Relaxed structures from a DFT study of these cases:
- a 2-atom Sb cluster on Ta(110)
- a single Sb adatom on Ta(110)
- a 3-atom Sb cluster on Ta(110)
- a 4-atom Sb cluster on Ta(110)
- a 5-atom Sb cluster on Ta(110)
- a 6-atom Sb cluster on Ta(110)

They can include metastable forms and reference structures, such as a clean host or a free molecule. Learned potentials proposed many of the starting structures, and made any amorphous part.

A slab (Sb6Ta96), relaxed in RPBE with the first 48 atoms held:
102
Lattice="11.5673 -8.1793 0 7.7115 10.9058 0 0 0 25.8483" pbc="T T F"
Ta 7.712 -5.453 2.027
Ta 10.603 -5.452 2.027
Ta 3.856 -2.727 2.027
Ta 6.748 -2.727 2.027
Ta 9.64 -2.727 2.027
Ta 12.531 -2.727 2.027
Ta 0 0 2.027
Ta 2.892 0 2.027
Ta 5.784 0 2.027
Ta 8.676 0 2.027
Ta 11.567 0 2.027
Ta 14.459 0 2.027
Ta 1.928 2.727 2.027
Ta 4.82 2.727 2.027
Ta 7.712 2.727 2.027
Ta 10.603 2.727 2.027
Ta 13.495 2.727 2.027
Ta 16.387 2.727 2.027
Ta 3.856 5.452 2.027
Ta 6.748 5.452 2.027
Ta 9.64 5.452 2.027
Ta 12.531 5.452 2.027
Ta 5.784 8.179 2.027
Ta 8.676 8.179 2.027
Ta 9.64 -6.816 4.388
Ta 5.784 -4.09 4.388
Ta 8.676 -4.09 4.388
Ta 11.567 -4.09 4.388
Ta 1.928 -1.363 4.388
Ta 4.82 -1.363 4.388
Ta 7.712 -1.363 4.388
Ta 10.603 -1.363 4.388
Ta 13.495 -1.363 4.388
Ta 0.964 1.363 4.388
Ta 3.856 1.363 4.388
Ta 6.748 1.363 4.388
Ta 9.64 1.363 4.388
Ta 12.531 1.363 4.388
Ta 15.423 1.363 4.388
Ta 2.892 4.09 4.388
Ta 5.784 4.09 4.388
Ta 8.676 4.09 4.388
Ta 11.567 4.09 4.388
Ta 14.459 4.09 4.388
Ta 4.82 6.816 4.388
Ta 7.712 6.816 4.388
Ta 10.603 6.816 4.388
Ta 6.748 9.542 4.388
Ta 10.61 -5.451 6.739
Ta 9.645 -2.726 6.719
Ta 12.529 -2.737 6.72
Ta 0.003 0 6.741
Ta 5.777 0.011 6.746
Ta 8.695 0.028 6.661
Ta 11.574 -0.016 6.7
Ta 14.45 -0.012 6.689
Ta 1.927 2.726 6.724
Ta 4.815 2.724 6.717
Ta 7.697 2.745 6.705
Ta 10.589 2.699 6.678
Ta 3.857 5.451 6.708
Ta 6.756 5.462 6.731
Ta 9.636 5.46 6.749
Ta 5.792 8.176 6.738
Ta 7.707 -5.45 6.81
Ta 6.749 -2.717 6.783
Ta 2.887 -0.004 6.753
Ta 13.496 2.727 6.758
Ta 16.396 2.73 6.778
Ta 12.526 5.454 6.783
Ta 8.68 8.182 6.753
Ta 11.555 8.183 6.752
Ta 11.6 -4.125 8.998
Ta 14.467 -4.066 8.975
Ta 10.659 -1.393 8.982
Ta 13.512 -1.366 8.971
Ta 4.753 -1.324 9.021
Ta 7.863 -1.141 8.977
Ta 12.52 1.29 8.999
Ta 15.365 1.255 8.989
Ta 1.012 1.354 8.974
Ta 3.841 1.388 8.995
Ta 6.702 1.444 8.992
Ta 9.639 1.357 8.977
Ta 11.451 3.9 8.991
Ta 5.771 4.093 8.985
Ta 8.6 4.106 8.975
Ta 4.83 6.773 8.98
Ta 7.728 6.838 9.013
Ta 10.584 6.848 9.041
Ta 6.742 9.534 9.016
Ta 9.62 9.543 9.048
Ta 9.728 -6.756 9.064
Ta 5.785 -4.091 9.126
Ta 8.729 -3.958 9.104
Ta 14.395 4.001 9.142
Sb 6.664 -2.299 11.156
Sb 12.266 5.314 11.196
Sb 8.002 -5.53 11.331
Sb 16.465 2.438 11.274
Sb 13.732 5.653 13.776
Sb 6.37 -2.568 13.971

A slab (Sb6Ta96), relaxed in PBEsol with the first 48 atoms held:
102
Lattice="11.3674 -8.038 0 7.5783 10.7173 0 0 0 25.4016" pbc="T T F"
Ta 7.579 -5.358 1.992
Ta 10.42 -5.358 1.992
Ta 3.789 -2.68 1.992
Ta 6.631 -2.68 1.992
Ta 9.473 -2.68 1.992
Ta 12.314 -2.68 1.992
Ta 0 0 1.992
Ta 2.842 0 1.992
Ta 5.684 0 1.992
Ta 8.526 0 1.992
Ta 11.367 0 1.992
Ta 14.209 0 1.992
Ta 1.895 2.68 1.992
Ta 4.737 2.68 1.992
Ta 7.579 2.68 1.992
Ta 10.42 2.68 1.992
Ta 13.262 2.68 1.992
Ta 16.104 2.68 1.992
Ta 3.789 5.358 1.992
Ta 6.631 5.358 1.992
Ta 9.473 5.358 1.992
Ta 12.314 5.358 1.992
Ta 5.684 8.038 1.992
Ta 8.526 8.038 1.992
Ta 9.473 -6.698 4.312
Ta 5.684 -4.019 4.312
Ta 8.526 -4.019 4.312
Ta 11.367 -4.019 4.312
Ta 1.895 -1.34 4.312
Ta 4.737 -1.34 4.312
Ta 7.579 -1.34 4.312
Ta 10.42 -1.34 4.312
Ta 13.262 -1.34 4.312
Ta 0.947 1.34 4.312
Ta 3.789 1.34 4.312
Ta 6.631 1.34 4.312
Ta 9.473 1.34 4.312
Ta 12.314 1.34 4.312
Ta 15.156 1.34 4.312
Ta 2.842 4.019 4.312
Ta 5.684 4.019 4.312
Ta 8.526 4.019 4.312
Ta 11.367 4.019 4.312
Ta 14.209 4.019 4.312
Ta 4.737 6.698 4.312
Ta 7.579 6.698 4.312
Ta 10.42 6.698 4.312
Ta 6.631 9.378 4.312
Ta 8.544 0.027 6.544
Ta 10.427 -5.358 6.624
Ta 9.479 -2.68 6.597
Ta 12.313 -2.689 6.599
Ta 0.004 -0.003 6.626
Ta 2.837 -0.003 6.633
Ta 5.675 0.009 6.627
Ta 11.373 -0.012 6.582
Ta 14.201 -0.012 6.571
Ta 1.893 2.679 6.607
Ta 4.732 2.677 6.599
Ta 7.565 2.697 6.589
Ta 10.406 2.654 6.558
Ta 13.264 2.68 6.632
Ta 3.791 5.357 6.592
Ta 6.639 5.368 6.612
Ta 9.47 5.37 6.63
Ta 5.695 8.035 6.622
Ta 8.529 8.04 6.637
Ta 11.352 8.044 6.636
Ta 6.633 -2.671 6.66
Ta 16.114 2.681 6.661
Ta 12.309 5.36 6.658
Ta 15.155 5.358 6.688
Ta 11.402 -4.044 8.848
Ta 14.218 -3.999 8.826
Ta 10.471 -1.366 8.829
Ta 13.272 -1.345 8.822
Ta 7.725 -1.124 8.818
Ta 15.096 1.228 8.832
Ta 0.995 1.333 8.827
Ta 9.474 1.336 8.827
Ta 12.307 1.273 8.844
Ta 3.774 1.362 8.847
Ta 6.585 1.412 8.839
Ta 11.252 3.835 8.828
Ta 5.675 4.021 8.838
Ta 8.457 4.04 8.826
Ta 4.749 6.656 8.832
Ta 9.563 -6.644 8.914
Ta 8.579 -3.89 8.946
Ta 4.67 -1.303 8.877
Ta 7.593 6.715 8.867
Ta 10.4 6.733 8.899
Ta 6.63 9.366 8.875
Ta 9.455 9.383 8.896
Ta 14.149 3.928 8.984
Ta 13.262 6.694 8.957
Sb 6.558 -2.284 10.957
Sb 12.062 5.22 10.997
Sb 7.876 -5.436 11.131
Sb 16.176 2.398 11.077
Sb 13.559 5.503 13.486
Sb 6.287 -2.552 13.704
